Relaxed structures: amorphous In57Si30W13 oxide

A learned potential made each cell by melting and quenching, and DFT then relaxed it at 0 K.

A cell of the glass, with its volume free (In20O65Si10W5), relaxed in r2SCAN+rVV10:
100
Lattice="11.0351 0 0 0 11.0351 0 0 0 11.0351" pbc="T T T"
O 9.636 4.077 0.049
O 10.356 1.097 0.11
W 10.216 5.867 0.158
In 4.167 8.322 0.181
In 7.139 8.024 0.27
O 2.658 6.979 0.406
O 5.524 2.093 0.512
Si 6.895 2.972 0.598
O 1.539 3.208 0.555
O 8.691 6.64 0.786
In 5.033 0.122 0.916
In 2.325 5.067 0.874
In 10.338 9.144 0.963
O 8.354 9.713 1.166
O 3.114 1.157 1.32
In 10.76 2.649 1.285
O 1.112 9.999 1.303
O 0.157 5.474 1.588
O 3.668 9.747 1.637
O 5.726 7.571 1.741
O 7.569 3.111 2.08
W 2.234 10.945 2.318
O 6.375 0.072 2.509
O 10.783 7.981 2.634
Si 7.801 10.272 2.627
O 0.911 1.184 2.778
O 4.909 5.294 2.778
O 2.432 4.75 3.019
Si 5.685 6.734 3.109
O 8.684 0.514 3.219
O 10.219 3.2 3.248
O 4.908 2.553 3.301
In 8.431 4.607 3.471
O 7.637 9.019 3.541
In 6.901 1.743 3.712
O 7.168 6.286 3.724
W 4.049 3.993 3.839
Si 10.683 7.309 4.043
O 2.858 10.466 3.962
O 10.156 5.74 4.11
In 10.402 1.156 4.212
In 0.731 4.345 4.185
O 4.975 7.527 4.325
O 2.603 2.933 4.689
O 7.435 3.43 4.833
O 10.98 10.386 4.869
O 1.03 7.234 4.991
O 9.666 8.137 5.014
In 4.078 9.21 5.134
In 7.469 7.93 5.222
O 4.763 4.507 5.361
O 6.381 1.074 5.702
O 6.132 9.371 5.929
Si 10.16 9.473 5.865
O 10.029 2.092 5.965
O 1.142 4.091 6.211
In 6.231 3.193 6.513
Si 1.334 7.836 6.499
O 8.802 9.986 6.54
W 2.463 2.595 6.62
O 2.696 8.679 6.563
Si 5.963 10.831 6.626
O 1.847 0.957 6.757
O 4.198 2.398 6.755
O 8.234 6.974 6.845
O 4.342 10.767 6.777
O 0.143 8.861 6.994
Si 9.514 2.169 7.45
O 7.925 2.55 7.669
O 1.3 6.696 7.662
In 0.608 4.761 8.126
O 6.691 10.966 8.116
In 2.873 10.558 8.242
O 10.16 3.379 8.334
O 4.047 5.669 8.276
O 9.828 0.85 8.415
O 2.159 3.214 8.365
Si 8.101 6.682 8.394
O 6.951 5.513 8.541
O 5.639 3.426 8.583
In 8.524 9.943 8.553
O 9.377 5.888 9.115
In 6.017 1.51 9.344
O 7.862 8.071 9.257
In 8.3 3.927 9.373
O 1.327 0.583 9.454
W 5.129 5.131 9.507
O 2.93 8.967 9.524
O 4.072 0.809 9.584
In 1.625 7.426 9.651
Si 10.773 0.437 9.757
O 10.158 9.947 9.88
O 0.833 5.426 10.064
In 2.71 2.199 10.285
O 5.463 6.747 10.313
O 7.747 2.114 10.46
O 3.913 4.255 10.619
O 10.863 7.606 10.711
O 5.822 9.616 10.787
O 6.728 4.415 10.917

A cell of the glass, with its volume free (In20O65Si10W5), relaxed in r2SCAN+rVV10:
100
Lattice="11.1875 0 0 0 11.1875 0 0 0 11.1875" pbc="T T T"
Si 3.088 8.798 0.082
O 1.198 1.934 0.296
O 1.51 8.597 0.514
O 9.788 1.937 0.583
O 2.567 5.081 0.606
In 5.397 6.281 0.621
O 6.51 9.043 0.614
O 0.017 10.83 0.565
In 5.599 10.933 0.554
O 9.531 5.573 0.781
O 3.436 10.25 0.827
O 3.916 7.688 1.004
O 7.596 0.528 1.073
In 9.525 9.996 1.624
Si 8.634 1.59 1.733
Si 1.45 2.423 1.833
O 3.035 2.89 1.792
O 4.955 1.149 2.043
In 1.529 10.296 1.985
O 0.661 3.791 2.21
Si 6.605 8.737 2.219
O 8.252 3.02 2.36
W 2.815 4.913 2.448
O 6.334 7.124 2.379
In 9.732 4.454 2.48
O 4.617 5.153 2.502
O 9.461 0.671 2.846
O 1.269 1.131 2.8
O 8.005 9.238 2.825
O 5.388 9.566 2.916
O 11.069 9.533 3.005
O 2.217 6.536 3.056
In 3.894 8.046 3.152
W 5.239 1.011 3.787
O 2.546 9.453 3.764
O 8.191 5.388 3.939
O 10.553 5.654 4.035
O 6.921 0.618 4.074
O 2.536 4.169 4.091
In 6.177 5.72 4.056
In 10.97 1.077 4.37
O 5.186 2.65 4.433
In 8.144 10.252 4.714
O 3.944 0.19 4.788
O 4.616 6.962 4.751
O 9.233 8.296 4.873
In 1.267 5.567 5.038
O 0.034 2.957 5.068
W 9.216 6.515 5.128
In 11.178 9.27 5.085
Si 2.75 10.319 5.165
O 1.295 10.999 5.363
O 9.881 10.9 5.495
O 7.27 6.93 5.674
O 0.174 7.316 5.733
O 5.337 4.851 5.833
O 6.649 9.525 5.821
O 3.057 9.387 6.414
O 2.669 6.421 6.527
In 5.046 2.901 6.585
Si 11.086 3.311 6.647
W 4.425 6.328 6.651
Si 6.869 8.212 6.691
O 3.122 2.526 6.819
O 9.396 5.979 6.782
O 0.59 4.795 6.873
O 5.728 0.8 7.108
O 9.554 3.194 7.108
O 5.345 7.794 7.252
O 0.75 2.352 7.67
In 0.024 6.754 7.789
O 7.881 8.318 7.921
Si 2.289 2.044 8.104
O 4.627 5.404 8.19
In 2.258 9.757 8.281
O 0.364 8.879 8.367
O 5.928 2.931 8.469
O 2.571 0.557 8.626
W 6.249 0.906 8.805
O 7.961 1.24 8.917
In 9.557 2.602 9.033
In 6.397 4.773 9.317
O 2.683 3.088 9.404
O 1.331 6.649 9.416
O 10.724 1.006 9.527
O 6.3 10.389 9.486
O 9.806 6.632 9.552
O 3.414 8.818 9.716
O 8.365 4.294 9.793
In 7.581 8.514 9.925
O 10.807 4.172 10.016
In 1.589 4.756 9.957
O 6.598 6.68 10.194
In 11.138 8.219 10.338
O 5.143 1.295 10.376
Si 9.587 5.24 10.397
Si 11.021 1.098 11.065
In 3.978 2.841 11.069
O 5.317 4.363 11.065
O 9.305 8.916 11.054

A cell of the glass, with its volume free (In20O64Si11W4), relaxed in r2SCAN+rVV10:
99
Lattice="10.8986 0 0 0 10.8986 0 0 0 10.8986" pbc="T T T"
O 7.12 9.775 0.038
O 8.527 4.24 0.118
O 1.655 7.742 0.101
O 4.962 0.614 0.503
In 10.529 3.883 0.48
In 3.598 7.563 0.474
W 4.319 4.519 0.734
O 7.847 1.529 0.854
O 6.057 4.514 1.126
W 6.872 0.095 1.33
O 10.875 5.91 1.315
O 3.068 5.662 1.514
O 9.266 8.169 1.588
O 1.138 3.518 1.919
In 9.99 10.103 1.887
In 7.453 3.24 1.987
O 4.94 7.543 1.985
O 10.771 1.103 2.195
O 4.009 3.45 2.309
O 5.536 10.031 2.519
O 7.997 10.376 2.536
O 9.388 3.641 2.74
In 1.468 5.568 2.84
O 6.183 1.595 2.857
O 2.427 1.147 3.145
W 0.96 2.158 3.111
O 1.055 7.604 3.226
Si 5.026 8.601 3.151
In 9.878 7.379 3.353
In 4.377 0.641 3.491
O 3.665 9.286 3.783
Si 3.865 3.848 3.926
O 8.346 6.077 3.928
O 10.068 9.583 3.962
O 7.348 3.864 4.14
Si 9.043 4.527 4.112
O 2.249 4.029 4.166
O 4.693 5.17 4.209
O 10.651 5.298 4.156
O 5.833 8.017 4.47
O 0.257 2.317 4.73
O 4.32 2.53 4.803
In 6.423 5.933 4.828
In 1.996 8.616 4.763
O 8.468 0.877 4.857
In 6.702 1.943 4.975
Si 9.237 10.392 5.129
O 2.484 6.537 5.382
O 5.092 0.303 5.511
O 9.171 4.107 5.817
O 8.294 9.237 5.843
O 2.17 10.682 5.758
In 0.887 5.304 5.954
In 5.172 9.266 6.113
O 10.328 0.067 6.243
O 0.59 8.814 6.217
In 3.255 1.397 6.532
In 10.346 2.23 6.695
O 7.33 5.883 6.711
O 10.039 6.384 6.711
O 3.427 8.478 6.767
Si 0.911 10.41 6.848
Si 8.836 5.316 6.95
Si 3.125 6.877 6.888
O 6.815 2.35 7.015
O 0.671 3.803 7.25
O 4.491 6.081 7.192
Si 7.823 9.243 7.414
O 1.203 1.141 7.565
O 3.489 3.148 7.643
O 6.414 8.396 7.551
O 7.319 10.744 7.693
O 1.85 6.509 7.835
In 0.094 7.814 8.017
Si 7.57 1.383 8.162
O 9.175 1.623 8.293
O 4.188 0.594 8.425
O 8.966 8.706 8.378
O 0.832 9.787 8.403
O 8.943 4.734 8.464
In 5.284 2.935 8.609
In 5.883 6.547 8.589
In 1.859 3.593 8.929
O 6.446 4.542 9.159
O 6.666 1.693 9.452
In 0.193 0.527 9.58
Si 7.917 4.991 9.724
O 7.575 6.612 9.906
O 10.36 7.034 9.852
O 4.249 9.062 10.025
O 0.505 2.482 10.111
W 3.94 10.822 10.082
O 1.198 5.075 10.225
O 3.828 3.305 10.376
O 4.516 5.977 10.36
In 8.767 8.363 10.483
O 2.28 0.192 10.569
Si 0.651 6.505 10.82
O 9.976 10.197 10.754

A cell of the glass, with its volume free (In20O65Si10W5), relaxed in r2SCAN+rVV10:
100
Lattice="11.069 0 0 0 11.069 0 0 0 11.069" pbc="T T T"
In 3.743 6.598 0.107
In 1.222 4.11 0.282
In 9.381 7.455 0.253
In 9.859 1.159 0.358
O 3.011 2.8 0.63
O 0.271 10.65 1.042
In 1.939 0.97 1.113
O 3.707 11.004 1.063
O 0.198 2.38 1.249
W 4.629 3.549 1.2
O 8.524 5.849 1.171
Si 7.462 10.203 1.302
O 8.737 9.167 1.385
O 5.476 1.849 1.539
O 8.257 0.622 1.601
O 6.638 4.064 1.604
O 0.013 7.674 1.562
O 6.016 6.708 1.702
Si 7.159 5.61 1.963
O 3.278 7.21 1.968
O 1.113 4.727 2.257
In 7.432 2.317 2.471
O 6.387 9.926 2.474
O 4.098 4.321 2.634
In 10.503 9.366 2.612
In 1.435 6.698 2.694
In 4.848 0.247 2.958
In 5.02 7.919 3.024
O 1.751 1.415 3.221
In 0.229 3.133 3.217
O 9.109 3.304 3.334
O 3.887 9.58 3.375
O 7.502 5.444 3.579
O 1.308 9.761 3.571
O 10.467 0.381 3.909
Si 1.032 0.216 4.082
O 6.504 1.418 4.087
Si 8.759 4.673 4.205
O 10.138 5.451 4.374
O 6.42 7.838 4.629
O 9.936 8.643 4.569
O 1.482 7.057 4.766
O 4.148 1.578 4.855
O 3.897 7.162 5.049
In 2.851 9.325 5.091
O 0.55 2.968 5.249
O 7.44 10.296 5.327
Si 5.651 1.901 5.396
In 9.453 10.414 5.464
O 1.691 0.216 5.57
O 5.838 3.506 5.642
O 8.349 4.099 5.716
O 3.039 4.447 5.693
In 10.632 6.987 5.651
O 4.873 9.944 5.734
In 2.473 2.272 5.859
W 6.382 9.008 5.949
W 2.814 6.143 6.115
In 10.065 2.832 6.529
O 9.115 1.023 6.599
Si 6.914 4.229 6.621
O 6.009 1.206 6.829
O 6.567 5.704 7.022
O 1.09 6.071 7.005
O 2.556 8.812 7.063
O 7.771 8.379 7.18
O 5.336 8.304 7.523
O 9.947 7.158 7.577
O 3.522 6.477 7.739
O 9.67 9.893 7.672
O 2.346 2.255 7.868
O 7.195 3.243 7.895
O 10.909 1.385 8.048
O 9.682 4.149 8.066
Si 9.47 0.426 8.246
Si 6.646 1.733 8.251
Si 9.115 8.387 8.263
W 3.707 8.616 8.474
O 7.952 0.883 8.73
In 6.536 6.915 8.673
Si 1.198 1.874 8.901
In 0.763 6.654 8.986
O 4.089 10.255 8.986
O 5.585 1.804 9.443
O 8.171 7.955 9.566
O 10.576 8.287 9.641
O 0.574 3.126 9.705
W 9.083 4.393 9.725
O 7.577 5.294 9.681
O 2.238 8.351 9.671
O 4.828 7.593 9.789
O 9.95 11.024 9.802
O 1.649 0.673 9.953
In 0.697 9.863 10.195
O 10.354 5.556 10.339
O 1.986 5.779 10.436
In 5.039 0.254 10.611
O 8.847 2.94 10.749
O 6.75 10.265 10.943
O 4.757 4.771 10.962

A cell of the glass, with its volume free (In20O64Si11W4), relaxed in r2SCAN+rVV10:
99
Lattice="10.8537 0 0 0 10.8537 0 0 0 10.8537" pbc="T T T"
O 6.012 4.789 0.159
O 5.323 1.095 0.376
O 6.421 7.392 0.445
Si 10.34 1.438 0.536
O 3.516 6.014 0.516
In 7.34 0.736 0.776
In 4.384 3.94 1.146
O 9.353 0.335 1.233
O 7.501 2.906 1.272
O 2.882 2.529 1.37
O 4.751 9.396 1.391
Si 10.472 7.094 1.522
Si 1.785 8.951 1.456
O 8.856 7.205 1.711
O 0.164 8.663 1.69
O 7.388 9.605 1.724
O 0.126 2.228 1.807
In 4.051 0.615 2.01
In 1.059 4.118 2.041
W 6.043 8.331 2.01
O 2.108 10.449 1.953
Si 3.38 6.484 2.111
O 2.398 7.733 2.332
O 0.077 5.898 2.479
O 4.828 6.939 2.649
O 2.88 5.088 2.772
In 9.227 9.772 2.847
O 6.192 0.98 2.851
O 5.139 3.644 3.042
In 1.196 1.109 3.423
In 7.1 3.116 3.46
O 7.03 7.685 3.572
O 3.254 1.326 3.777
O 5.324 9.505 3.819
O 1.202 3.216 4
O 8.886 2.232 4.114
In 8.849 6.612 4.066
O 9.951 8.248 4.063
Si 6.249 10.819 4.13
In 3.415 3.363 4.241
O 10.542 10.781 4.197
O 8.226 4.75 4.286
O 7.784 10.37 4.394
In 10.124 3.664 5.058
O 2.108 9.963 5.169
In 5.727 7.994 5.254
O 5.578 0.702 5.41
O 0.093 5.49 5.522
In 0.252 9.098 5.528
In 9.004 0.787 5.612
O 6.34 3.19 5.573
O 5.729 5.97 5.705
O 3.451 4.418 6.045
O 3.715 7.34 6.105
O 10.801 1.861 6.17
O 2.638 1.564 6.347
Si 6.235 1.813 6.421
In 7.361 4.916 6.438
O 8.776 6.583 6.411
Si 2.698 10.746 6.413
Si 10.375 6.311 6.803
W 4.128 5.817 6.919
O 9.443 9.966 6.914
O 7.593 1.254 7.025
O 8.968 3.751 6.988
O 0.331 7.712 7.014
O 6.264 8.988 6.971
Si 1.189 1.692 7.145
O 3.811 9.996 7.243
O 1.339 0.022 7.544
O 5.119 2.101 7.587
Si 5.141 9.414 8.04
O 5.609 5.49 8.097
O 10.677 5.558 8.27
O 1.047 2.716 8.366
O 3.069 5.959 8.491
W 8.992 9.505 8.639
In 9.888 3.642 8.806
O 8.262 7.88 8.941
O 5.596 10.747 8.892
O 4.64 8.274 9.033
W 5.007 1.619 9.377
O 10.558 9.41 9.421
O 3.242 0.847 9.483
In 1.73 10.185 9.523
O 8.108 10.644 9.646
O 6.704 2.549 9.679
In 1.352 6.093 9.652
O 4.086 3.192 9.859
In 4.978 6.463 9.895
O 8.36 4.683 10.064
In 2.071 2.533 10.249
O 9.509 2.302 10.317
O 0.778 0.839 10.593
In 8.363 6.676 10.593
Si 7.214 3.704 10.729
O 1.101 4.321 10.742
O 2.129 8.624 10.746
O 10.593 6.787 10.773
